Relaxed structures from a DFT study of a Si dangling bond (backed by three C) near the interface of Al2O3 on 4H-SiC(0001)

They can include metastable forms and reference structures, such as a clean host or a free molecule. Learned potentials proposed many of the starting structures, and made any amorphous part.

A reaction's end (Al50C75H5O81Si75, charge +1), relaxed in r2SCAN:
286
Lattice="11.0974 0 0 -0.4268 11.0892 0 0.2194 0.2714 24.2736" pbc="T T T"
C 8.166 0.786 0.12
C 10.314 3.069 0.221
C 7.303 3.735 0.212
C 4.269 4.427 0.173
C 6.473 6.645 0.222
C 0.428 8.196 0.204
C 5.574 9.618 0.176
C 0.047 0.08 0.291
C 5.162 1.506 0.312
C 3.418 7.5 0.275
C 8.667 8.903 0.256
C 2.577 10.465 0.285
C 2.201 2.325 0.375
C 1.281 5.225 0.376
C 9.448 5.968 0.424
Si 6.473 0.255 0.799
Si 8.594 2.51 0.789
Si 5.596 3.259 0.838
Si 4.728 6.178 0.762
Si 6.88 8.39 0.785
Si 0.446 1.829 0.881
Si 7.719 5.438 0.899
Si 1.692 7.004 0.864
Si 3.912 9.195 0.897
Si 0.862 9.886 0.881
Si 8.989 10.672 0.851
Si 3.48 1.062 0.98
Si 2.626 4.044 1
Si 9.903 7.688 0.983
Si 10.693 4.729 1.051
C 6.457 0.288 2.722
C 8.589 2.513 2.725
C 5.591 3.26 2.748
C 4.724 6.215 2.704
C 6.895 8.429 2.71
C 3.461 1.05 2.825
C 0.48 1.795 2.778
C 2.607 4.016 2.847
C 7.721 5.462 2.787
C 1.739 6.958 2.773
C 9.87 7.697 2.839
C 3.879 9.194 2.773
C 0.903 9.916 2.775
C 9.012 10.659 2.752
C 10.706 4.731 2.883
Si 1.745 0.549 3.414
Si 9.858 1.295 3.39
Si 6.881 2.02 3.36
Si 3.902 2.781 3.432
Si 8.984 4.226 3.429
Si 6.007 4.987 3.384
Si 3.036 5.75 3.412
Si 8.149 7.194 3.4
Si 5.174 7.938 3.352
Si 2.175 8.682 3.406
Si 10.288 9.432 3.412
Si 7.305 10.154 3.37
Si 4.332 10.901 3.407
Si 0.899 3.502 3.458
Si 0.049 6.469 3.456
C 1.75 0.549 5.307
C 9.86 1.296 5.295
C 6.872 2.025 5.274
C 3.892 2.771 5.319
C 0.902 3.503 5.337
C 8.996 4.239 5.32
C 6.01 4.989 5.287
C 3.034 5.735 5.309
C 0.047 6.464 5.335
C 8.148 7.203 5.297
C 5.167 7.941 5.268
C 2.177 8.679 5.302
C 10.289 9.432 5.303
C 7.3 10.156 5.275
C 4.316 10.9 5.297
Si 6.45 0.3 5.904
Si 3.46 1.041 5.923
Si 0.471 1.777 5.935
Si 8.57 2.517 5.924
Si 5.603 3.264 5.918
Si 2.611 4.005 5.938
Si 10.71 4.735 5.943
Si 7.717 5.479 5.92
Si 4.741 6.223 5.919
Si 1.754 6.957 5.941
Si 9.857 7.703 5.921
Si 6.869 8.435 5.905
Si 3.887 9.172 5.912
Si 0.899 9.911 5.927
Si 9.003 10.659 5.912
C 6.44 0.299 7.795
C 3.459 1.042 7.812
C 0.475 1.775 7.824
C 8.565 2.519 7.82
C 5.606 3.269 7.814
C 2.61 4.001 7.83
C 10.71 4.734 7.83
C 7.725 5.487 7.812
C 4.74 6.222 7.817
C 1.751 6.946 7.83
C 9.858 7.705 7.804
C 6.866 8.438 7.801
C 3.878 9.172 7.812
C 0.902 9.903 7.817
C 9.002 10.661 7.803
Si 8.135 0.791 8.434
Si 5.171 1.54 8.424
Si 2.187 2.274 8.449
Si 10.278 3 8.44
Si 4.321 4.494 8.445
Si 9.432 5.985 8.44
Si 6.447 6.712 8.441
Si 0.469 8.175 8.447
Si 8.577 8.934 8.419
Si 5.583 9.666 8.428
Si 2.603 10.412 8.448
Si 10.719 11.132 8.434
Si 7.306 3.777 8.46
Si 1.322 5.221 8.464
Si 3.454 7.447 8.451
C 8.111 0.785 10.336
C 5.172 1.551 10.305
C 10.265 2.985 10.326
C 4.324 4.488 10.349
C 9.443 6.002 10.316
C 6.449 6.72 10.35
C 0.473 8.161 10.346
C 8.57 8.94 10.312
C 5.569 9.657 10.34
C 10.721 11.115 10.326
C 2.195 2.277 10.365
C 7.316 3.805 10.39
C 1.316 5.2 10.378
C 3.441 7.441 10.353
C 2.602 10.42 10.361
Si 0.471 1.762 10.909
Si 8.551 2.505 10.91
Si 5.617 3.265 10.938
Si 10.672 4.724 10.947
Si 6.864 8.444 10.872
Si 8.994 10.667 10.906
Si 6.396 0.293 10.961
Si 3.483 1.061 10.96
Si 2.617 4 10.96
Si 7.771 5.558 11.027
Si 4.74 6.221 10.953
Si 1.739 6.915 10.974
Si 9.857 7.714 10.953
Si 3.86 9.159 10.954
Si 0.899 9.877 10.956
H 0.496 1.711 12.384
H 4.727 6.21 12.446
O 10.519 4.684 12.531
O 9.037 10.714 12.549
O 6.193 0.232 12.599
O 3.64 1.142 12.639
O 8.446 2.422 12.577
O 5.612 3.171 12.613
O 2.773 4.009 12.643
O 7.906 5.824 12.646
O 1.823 6.867 12.639
O 9.736 7.894 12.614
O 6.906 8.397 12.606
O 3.77 9.237 12.609
O 0.873 9.666 12.602
H 6.827 9.289 12.99
Al 4.226 10.819 13.483
Al 3.999 2.882 13.581
Al 8.2 7.372 13.598
Al 9.406 4.065 13.722
Al 1.992 8.469 13.692
Al 10.189 9.435 13.693
Al 9.568 1.042 13.751
Al 6.916 2.384 13.775
Al 2.56 5.421 13.943
O 10.358 2.602 14.154
O 10.502 11.121 14.387
O 7.958 1.025 14.607
O 5.144 1.918 14.638
O 7.761 3.79 14.582
O 8.666 8.915 14.593
O 2.713 10.145 14.588
O 3.943 4.387 14.741
O 2.881 7.084 14.734
O 0.455 8.731 14.782
O 2.074 1.711 14.865
Al 1.115 11.088 14.876
O 1.266 4.565 14.967
Al 0.736 2.816 15.08
O 9.772 5.247 15.057
O 5.186 10.401 15.103
O 7.631 6.821 15.244
Al 7.933 5.137 15.755
Al 6.672 11.19 15.793
Al 0.144 5.506 15.999
Al 3.843 9.609 16.06
Al 8.143 8.398 16.237
Al 4.731 1.415 16.269
Al 4.451 4.417 16.43
Al 2.848 7.171 16.497
O 10.977 2.399 16.638
O 0.988 6.897 16.648
Al 0.379 8.624 16.62
O 0.598 10.702 16.606
O 6.253 4.385 16.747
O 4.54 8 16.823
O 2.321 8.896 16.835
O 6.397 1.393 16.894
O 7.369 10.023 16.9
O 3.49 11.125 16.995
O 9.704 8.473 17.14
O 4.056 2.803 17.155
O 8.897 5.072 17.323
O 3.262 5.545 17.274
Al 0.247 0.96 17.586
O 0.353 4.71 17.645
Al 6.857 2.95 17.712
O 7.291 7.447 17.71
Al 10.048 3.575 17.762
Al 1.939 10.461 17.84
O 8.541 2.628 18.085
Al 5.628 7.78 18.217
O 1.871 1.113 18.366
Al 1.883 5.185 18.426
Al 8.644 6.483 18.369
O 9.667 11.217 18.544
Al 3.288 2.141 18.607
O 0.584 9.074 18.602
Al 7.12 10.314 18.69
O 5.542 9.486 18.884
Al 9.903 9.092 18.986
O 10.651 2.599 19.223
O 2.381 3.575 19.219
O 2.699 10.008 19.336
Al 9.154 1.456 19.403
O 6.16 3.466 19.359
O 9.827 7.247 19.419
O 7.375 0.817 19.543
O 4.61 1.192 19.471
O 5.357 6.463 19.519
O 8.183 9.296 19.609
O 1.694 6.453 19.685
Al 4.309 10.471 19.679
O 8.133 5.512 19.766
Al 1.784 8.431 19.828
Al 6.472 5.122 19.954
Al 1.014 2.848 20.126
Al 5.916 2.054 20.464
O 3.387 8.145 20.6
Al 9.436 6.292 20.927
O 10.204 9.706 20.936
O 1.522 1.369 21.035
Al 4.42 6.901 21.071
O 9.621 1.167 21.199
O 0.667 4.194 21.184
Al 1.504 5.823 21.433
Al 8.517 9.187 21.408
O 4.514 10.338 21.44
Al 11.159 0.264 21.487
O 1.365 9.102 21.513
O 4.419 2.56 21.599
O 3.418 5.475 21.6
O 11.024 6.852 21.735
O 8.282 7.399 21.712
O 7.205 2.341 21.789
O 6.443 5.149 21.786
O 5.73 7.887 21.855
O 9.247 4.694 22.016
Al 3.024 9.337 22.044
O 7.271 10.366 21.962
Al 2.982 1.441 22.13
Al 8.263 0.946 22.382
Al 7.656 3.959 22.522
Al -0.002 8.526 22.53
Al 5.756 9.606 22.486
Al 3.933 4.069 22.616
Al 6.884 6.789 22.57
Al 10.839 4.204 22.737
O 2.752 10.961 23.035
O 0.391 0.358 23.14
O 3.511 8.033 23.118
O 9.369 9.154 23.113
O 2.598 2.821 23.173
O 1.225 5.256 23.22
H 5.356 1.769 23.491
H 9.72 6.287 23.61

A reaction's end (Al50C75H5O81Si75, charge +1), relaxed in r2SCAN:
286
Lattice="11.0974 0 0 -0.4268 11.0892 0 0.2194 0.2714 24.2736" pbc="T T T"
C 8.18 0.793 0.122
C 10.329 3.082 0.228
C 7.319 3.746 0.205
C 4.286 4.439 0.172
C 6.487 6.656 0.218
C 0.446 8.209 0.196
C 5.585 9.626 0.178
C 0.063 0.091 0.292
C 5.178 1.522 0.313
C 3.439 7.515 0.311
C 8.68 8.913 0.255
C 2.598 10.475 0.296
C 2.215 2.337 0.378
C 1.297 5.24 0.376
C 9.465 5.982 0.418
Si 6.485 0.266 0.799
Si 8.609 2.523 0.789
Si 5.613 3.276 0.842
Si 4.745 6.19 0.774
Si 6.895 8.402 0.786
Si 0.461 1.844 0.885
Si 7.736 5.453 0.896
Si 1.708 7.021 0.873
Si 3.929 9.212 0.918
Si 0.879 9.9 0.881
Si 9.005 10.684 0.85
Si 3.496 1.078 0.985
Si 2.642 4.061 0.997
Si 9.92 7.703 0.98
Si 10.71 4.747 1.053
C 6.473 0.315 2.719
C 8.604 2.541 2.722
C 5.609 3.289 2.748
C 4.744 6.24 2.711
C 6.912 8.454 2.707
C 9.028 10.685 2.747
C 3.479 1.081 2.826
C 0.496 1.825 2.777
C 2.624 4.047 2.844
C 7.739 5.488 2.784
C 1.755 6.986 2.778
C 9.888 7.723 2.835
C 3.898 9.224 2.786
C 0.92 9.942 2.772
C 10.723 4.762 2.882
Si 1.761 0.58 3.409
Si 9.873 1.324 3.385
Si 6.897 2.049 3.36
Si 3.918 2.815 3.432
Si 9.004 4.257 3.43
Si 6.026 5.016 3.388
Si 3.053 5.781 3.415
Si 8.167 7.223 3.4
Si 5.193 7.966 3.357
Si 2.193 8.712 3.41
Si 10.304 9.46 3.407
Si 7.32 10.181 3.365
Si 4.35 10.934 3.409
Si 0.918 3.536 3.457
Si 0.067 6.5 3.46
C 1.765 0.594 5.296
C 9.875 1.338 5.285
C 6.889 2.068 5.272
C 3.908 2.821 5.317
C 0.922 3.552 5.333
C 9.02 4.283 5.321
C 6.031 5.032 5.289
C 3.052 5.78 5.312
C 0.067 6.51 5.338
C 8.166 7.244 5.295
C 5.186 7.98 5.268
C 2.196 8.722 5.303
C 10.303 9.472 5.293
C 7.313 10.195 5.266
C 4.333 10.945 5.294
Si 6.466 0.342 5.9
Si 3.475 1.091 5.911
Si 0.487 1.827 5.919
Si 8.588 2.562 5.919
Si 5.62 3.311 5.917
Si 2.628 4.058 5.944
Si 10.735 4.785 5.95
Si 7.739 5.523 5.924
Si 4.761 6.265 5.925
Si 1.773 7.004 5.947
Si 9.873 7.747 5.921
Si 6.886 8.477 5.909
Si 3.91 9.216 5.909
Si 0.913 9.957 5.912
Si 9.015 10.699 5.896
C 6.457 0.351 7.786
C 3.473 1.107 7.792
C 0.489 1.842 7.798
C 8.585 2.576 7.811
C 5.621 3.325 7.81
C 2.625 4.068 7.842
C 10.742 4.8 7.843
C 7.751 5.538 7.812
C 4.761 6.273 7.822
C 1.773 7.013 7.84
C 9.874 7.76 7.801
C 6.881 8.486 7.801
C 3.906 9.229 7.803
C 0.911 9.967 7.792
C 9.008 10.71 7.777
Si 11.144 0.116 8.386
Si 8.152 0.845 8.413
Si 5.188 1.596 8.408
Si 2.196 2.337 8.433
Si 10.298 3.067 8.428
Si 0.48 8.245 8.437
Si 8.586 8.986 8.423
Si 5.612 9.72 8.443
Si 2.62 10.471 8.404
Si 7.321 3.83 8.454
Si 4.34 4.55 8.458
Si 1.351 5.299 8.496
Si 9.455 6.044 8.45
Si 6.472 6.761 8.454
Si 3.485 7.511 8.451
C 11.126 0.131 10.253
C 8.133 0.846 10.307
C 5.185 1.608 10.281
C 2.198 2.35 10.347
C 10.287 3.072 10.311
C 9.475 6.068 10.33
C 6.48 6.759 10.342
C 0.482 8.27 10.334
C 8.578 8.999 10.304
C 2.61 10.492 10.292
C 7.329 3.849 10.383
C 4.34 4.546 10.377
C 3.489 7.529 10.352
C 5.608 9.728 10.361
C 1.363 5.32 10.458
Si 0.879 10.027 10.841
Si 3.488 1.115 10.898
Si 0.47 1.837 10.887
Si 8.577 2.56 10.867
Si 5.631 3.31 10.94
Si 3.896 9.266 10.916
Si 8.998 10.717 10.871
Si 6.429 0.368 10.953
Si 2.638 4.057 10.979
Si 10.709 4.803 10.971
Si 7.799 5.594 11.029
Si 4.78 6.29 10.963
Si 1.786 7.093 10.998
Si 9.865 7.798 10.954
Si 6.885 8.478 10.993
H 0.481 1.764 12.364
O 8.463 2.452 12.535
H 4.753 6.273 12.452
O 0.822 10.054 12.494
O 9.069 10.775 12.518
O 6.26 0.468 12.6
O 3.621 1.153 12.569
O 5.613 3.15 12.63
O 10.601 4.687 12.556
O 1.88 7.399 12.646
O 9.753 7.968 12.611
O 6.918 8.322 12.593
O 3.74 9.444 12.572
O 2.804 3.922 12.687
O 8.014 5.722 12.669
Al 1.979 9.042 13.371
Al 4.049 2.686 13.521
Al 4.339 10.967 13.548
Al 9.326 4.117 13.637
Al 8.097 7.427 13.556
Al 9.518 1.074 13.736
Al 6.954 2.281 13.663
Al 10.05 9.521 13.67
H 2.63 6.936 13.808
O 10.256 2.629 14.165
Al 2.592 4.808 14.23
O 10.353 11.161 14.496
O 7.936 0.999 14.596
O 5.017 1.58 14.585
O 7.689 3.737 14.559
O 8.662 8.898 14.622
O 2.744 10.213 14.587
O 2.993 6.496 14.663
O 0.517 8.986 14.66
O 1.953 1.581 14.91
O 3.986 3.969 14.875
Al 0.985 10.982 14.913
O 9.718 5.223 15.022
Al 0.586 2.619 15.138
O 1.18 4.321 15.115
O 5.238 10.266 15.111
O 7.599 6.791 15.228
Al 7.923 5.095 15.708
Al 6.697 11.104 15.767
Al 0.051 5.404 16.004
Al 3.859 9.531 16.027
Al 8.138 8.338 16.224
Al 4.71 1.291 16.298
O 0.938 6.85 16.397
Al 2.809 7.039 16.415
Al 4.462 4.263 16.545
Al 0.362 8.589 16.497
O 10.899 2.29 16.714
O 2.303 8.776 16.703
O 0.557 10.595 16.651
O 6.234 4.31 16.807
O 4.501 7.862 16.761
O 6.393 1.327 16.865
O 7.391 9.967 16.909
O 3.501 10.992 17.024
O 9.722 8.406 17.107
O 4.062 2.66 17.233
O 3.203 5.423 17.239
O 8.889 4.999 17.297
Al 0.234 0.856 17.634
Al 6.848 2.859 17.729
O 0.31 4.683 17.678
O 7.29 7.38 17.697
Al 10.019 3.507 17.815
Al 1.93 10.327 17.833
O 8.519 2.565 18.148
Al 5.614 7.688 18.163
O 1.869 0.974 18.389
Al 1.869 5.066 18.45
Al 8.633 6.406 18.353
O 0.605 8.986 18.598
O 9.655 11.136 18.587
Al 3.26 2.013 18.664
Al 7.123 10.226 18.687
O 5.542 9.384 18.848
Al 9.912 9.014 18.966
O 2.355 3.471 19.227
O 10.635 2.543 19.273
O 2.763 9.826 19.269
Al 9.138 1.377 19.437
O 6.142 3.389 19.373
O 9.829 7.172 19.388
O 7.353 0.727 19.55
O 4.595 1.096 19.51
O 5.341 6.389 19.488
O 8.187 9.214 19.606
O 1.702 6.371 19.654
Al 4.329 10.383 19.658
O 8.127 5.451 19.758
Al 1.774 8.359 19.849
Al 6.468 5.052 19.944
Al 0.99 2.801 20.176
Al 5.909 1.984 20.485
O 3.309 8.023 20.7
Al 9.451 6.255 20.914
O 10.203 9.639 20.934
O 1.537 1.322 21.039
Al 4.441 6.833 21.053
O 9.624 1.085 21.216
O 0.681 4.171 21.201
Al 1.538 5.794 21.429
Al 8.513 9.145 21.406
O 4.509 10.247 21.417
O 1.361 9.165 21.507
Al 10.751 11.281 21.493
O 4.43 2.513 21.609
O 3.438 5.413 21.588
O -0.035 6.852 21.698
O 8.304 7.354 21.716
O 7.222 2.299 21.786
O 6.447 5.106 21.778
O 5.739 7.83 21.829
O 9.264 4.675 22.009
O 7.261 10.316 21.965
Al 2.983 1.417 22.149
Al 3.021 9.305 22.067
Al 8.265 0.896 22.396
Al 7.673 3.926 22.515
Al 0.006 8.52 22.516
Al 5.745 9.547 22.493
Al 3.962 4.035 22.625
Al 6.896 6.75 22.567
Al 10.854 4.21 22.752
O 2.795 10.95 23.046
O 0.424 0.372 23.141
O 9.374 9.151 23.11
O 2.608 2.817 23.171
O 1.237 5.272 23.22
O 3.557 8.052 23.161
H 5.372 1.783 23.494
H 9.734 6.301 23.604

A reaction's end (Al50C75H5O81Si75, charge +1), relaxed in r2SCAN:
286
Lattice="11.0974 0 0 -0.4268 11.0892 0 0.2194 0.2714 24.2736" pbc="T T T"
C 8.172 0.777 0.121
C 10.317 3.058 0.217
C 7.306 3.725 0.212
C 4.273 4.417 0.172
C 6.478 6.634 0.221
C 0.432 8.184 0.21
C 5.581 9.608 0.174
C 0.05 0.068 0.292
C 5.167 1.493 0.309
C 3.421 7.488 0.262
C 8.673 8.892 0.253
C 2.58 10.453 0.285
C 2.205 2.315 0.375
C 1.284 5.213 0.376
C 9.452 5.955 0.424
Si 6.478 0.244 0.801
Si 8.598 2.499 0.791
Si 5.6 3.247 0.838
Si 4.733 6.166 0.76
Si 6.886 8.378 0.786
Si 0.45 1.818 0.88
Si 7.723 5.426 0.901
Si 1.698 6.991 0.864
Si 3.918 9.181 0.892
Si 0.866 9.874 0.885
Si 8.993 10.66 0.853
Si 3.485 1.049 0.979
Si 2.631 4.032 1.002
Si 9.907 7.674 0.986
Si 10.697 4.716 1.052
C 6.464 0.27 2.721
C 8.595 2.496 2.724
C 5.597 3.242 2.746
C 4.731 6.198 2.701
C 6.902 8.412 2.708
C 3.468 1.032 2.823
C 0.486 1.778 2.775
C 2.614 3.998 2.847
C 7.727 5.445 2.787
C 1.747 6.94 2.772
C 9.876 7.679 2.839
C 3.886 9.174 2.768
C 0.909 9.898 2.775
C 9.017 10.641 2.751
C 10.713 4.714 2.882
Si 1.751 0.531 3.413
Si 9.864 1.276 3.39
Si 6.887 2.001 3.362
Si 3.909 2.762 3.432
Si 8.992 4.208 3.431
Si 6.014 4.968 3.385
Si 3.044 5.732 3.414
Si 8.156 7.176 3.404
Si 5.183 7.918 3.353
Si 2.183 8.662 3.406
Si 10.293 9.413 3.413
Si 7.311 10.134 3.373
Si 4.34 10.882 3.406
Si 0.907 3.484 3.459
Si 0.057 6.451 3.458
C 1.758 0.525 5.303
C 9.868 1.27 5.292
C 6.88 1.999 5.275
C 3.902 2.747 5.316
C 0.913 3.48 5.336
C 9.007 4.215 5.319
C 6.02 4.965 5.287
C 3.045 5.712 5.31
C 0.058 6.442 5.335
C 8.158 7.18 5.298
C 5.178 7.913 5.267
C 2.188 8.655 5.3
C 10.295 9.408 5.3
C 7.307 10.13 5.277
C 4.325 10.874 5.295
Si 6.458 0.272 5.909
Si 3.47 1.016 5.92
Si 0.479 1.752 5.931
Si 8.58 2.491 5.923
Si 5.612 3.24 5.92
Si 2.624 3.981 5.937
Si 10.721 4.713 5.944
Si 7.729 5.456 5.923
Si 4.753 6.196 5.927
Si 1.765 6.933 5.943
Si 9.866 7.68 5.925
Si 6.878 8.408 5.917
Si 3.901 9.143 5.912
Si 0.906 9.885 5.921
Si 9.01 10.633 5.913
C 6.448 0.264 7.798
C 3.469 1.011 7.808
C 0.485 1.746 7.817
C 8.578 2.489 7.814
C 5.616 3.24 7.812
C 2.627 3.97 7.827
C 10.728 4.709 7.83
C 7.742 5.459 7.808
C 4.756 6.187 7.826
C 1.766 6.918 7.833
C 9.868 7.678 7.807
C 6.875 8.403 7.812
C 3.898 9.136 7.806
C 0.908 9.871 7.806
C 9.009 10.629 7.802
Si 8.142 0.758 8.432
Si 5.185 1.511 8.424
Si 2.195 2.247 8.439
Si 10.29 2.975 8.43
Si 9.447 5.959 8.444
Si 0.477 8.146 8.448
Si 8.581 8.901 8.439
Si 2.614 10.367 8.423
Si 10.725 11.102 8.425
Si 7.318 3.749 8.452
Si 4.335 4.458 8.46
Si 1.345 5.188 8.461
Si 6.467 6.675 8.462
Si 3.474 7.415 8.452
Si 5.599 9.628 8.456
C 8.115 0.752 10.332
C 5.178 1.518 10.302
C 10.283 2.965 10.315
C 9.472 5.975 10.322
C 8.575 8.907 10.323
C 2.61 10.361 10.316
C 10.726 11.086 10.312
C 2.201 2.24 10.36
C 7.332 3.767 10.361
C 4.337 4.444 10.379
C 1.356 5.162 10.377
C 6.476 6.662 10.362
C 3.464 7.401 10.357
C 0.488 8.131 10.353
C 5.584 9.614 10.37
Si 3.484 0.99 10.872
Si 0.471 1.729 10.892
Si 8.564 2.478 10.866
Si 10.714 4.705 10.938
Si 0.909 9.857 10.935
Si 8.992 10.631 10.898
Si 6.397 0.256 10.98
Si 5.643 3.227 10.976
Si 2.643 3.949 10.989
Si 7.807 5.499 11.032
Si 4.769 6.18 10.957
Si 1.759 6.885 10.954
Si 9.863 7.7 10.971
Si 6.877 8.388 11.002
Si 3.875 9.121 10.954
H 0.483 1.69 12.372
O 8.471 2.429 12.533
O 10.657 4.686 12.53
H 4.712 6.172 12.458
O 9.062 10.736 12.538
O 6.148 0.287 12.605
O 3.526 0.953 12.551
O 5.715 3.177 12.621
O 1.838 6.844 12.632
O 9.756 7.905 12.634
O 6.913 8.244 12.604
O 3.718 9.201 12.62
O 0.896 9.699 12.591
O 2.752 3.91 12.73
O 8.076 5.644 12.68
Al 4.265 10.776 13.495
Al 3.36 2.367 13.631
Al 9.348 4.236 13.618
Al 8.137 7.447 13.573
Al 9.533 1.117 13.703
Al 6.982 2.457 13.676
Al 2.053 8.554 13.65
Al 10.119 9.5 13.674
Al 2.483 5.54 13.888
O 10.267 2.704 14.128
H 4.836 4.675 14.203
O 10.437 11.203 14.398
O 7.915 1.087 14.564
O 4.757 1.894 14.62
O 7.741 3.831 14.6
O 8.688 8.945 14.62
O 2.736 10.196 14.603
O 1.971 1.753 14.659
O 2.828 7.177 14.73
O 4.083 4.76 14.814
O 0.487 8.945 14.8
Al 1.029 10.967 14.847
Al 0.631 2.874 15.026
O 1.319 4.595 14.987
O 9.799 5.296 15.04
O 5.183 10.433 15.13
O 7.63 6.848 15.24
Al 7.985 5.185 15.743
Al 6.674 11.222 15.754
Al 0.152 5.545 16.004
Al 3.84 9.662 16.085
Al 8.136 8.436 16.23
Al 4.702 1.46 16.285
Al 2.821 7.236 16.496
O 10.993 2.453 16.616
Al 4.481 4.52 16.567
O 0.956 6.967 16.607
Al 0.361 8.688 16.637
O 0.603 10.798 16.625
O 6.388 1.481 16.818
O 6.259 4.445 16.804
O 4.52 8.029 16.833
O 2.311 8.956 16.86
O 7.365 10.076 16.894
O 3.485 11.174 17.037
O 4.028 2.876 17.162
O 9.692 8.514 17.155
O 8.929 5.12 17.315
O 3.231 5.61 17.308
Al 0.243 1.038 17.616
Al 6.873 2.984 17.712
O 0.369 4.756 17.652
O 7.282 7.486 17.709
Al 10.059 3.622 17.757
Al 1.929 10.518 17.863
O 8.555 2.672 18.09
Al 5.618 7.809 18.222
O 1.874 1.179 18.391
Al 8.646 6.532 18.366
Al 1.88 5.214 18.47
O 9.667 11.247 18.542
Al 3.302 2.185 18.633
O 0.577 9.114 18.602
Al 7.115 10.339 18.68
O 5.531 9.519 18.878
Al 9.895 9.134 18.994
O 10.684 2.599 19.183
O 2.395 3.616 19.25
Al 9.153 1.479 19.399
O 6.161 3.486 19.36
O 9.826 7.281 19.428
O 2.67 10.067 19.373
O 7.375 0.851 19.517
O 4.622 1.218 19.466
O 5.351 6.481 19.519
O 8.172 9.323 19.607
O 8.135 5.536 19.75
O 1.679 6.487 19.706
Al 4.299 10.492 19.686
Al 1.776 8.461 19.833
Al 6.476 5.147 19.953
Al 1.024 2.856 20.129
Al 5.92 2.075 20.466
O 3.4 8.18 20.571
Al 9.431 6.306 20.925
O 10.199 9.735 20.921
O 1.52 1.381 21.045
Al 4.409 6.924 21.081
O 9.623 1.202 21.194
O 0.65 4.205 21.175
Al 1.491 5.835 21.449
Al 8.519 9.199 21.405
O 4.519 10.358 21.445
Al 11.153 0.281 21.488
O 1.362 9.086 21.523
O 4.417 2.571 21.596
O 3.41 5.49 21.601
O 11.011 6.853 21.749
O 8.274 7.411 21.703
O 7.206 2.349 21.788
O 6.446 5.16 21.782
O 5.731 7.901 21.854
O 9.239 4.701 22.009
Al 3.025 9.345 22.042
O 7.278 10.384 21.956
Al 2.986 1.444 22.135
Al 8.269 0.96 22.386
Al 7.653 3.967 22.524
Al 0.001 8.52 22.549
Al 5.766 9.62 22.484
Al 3.928 4.077 22.616
Al 6.882 6.799 22.57
Al 10.829 4.206 22.736
O 2.746 10.959 23.032
O 0.381 0.34 23.14
O 3.505 8.019 23.1
O 9.374 9.148 23.108
O 2.598 2.822 23.173
O 1.224 5.248 23.219
H 5.362 1.756 23.488
H 9.722 6.276 23.61
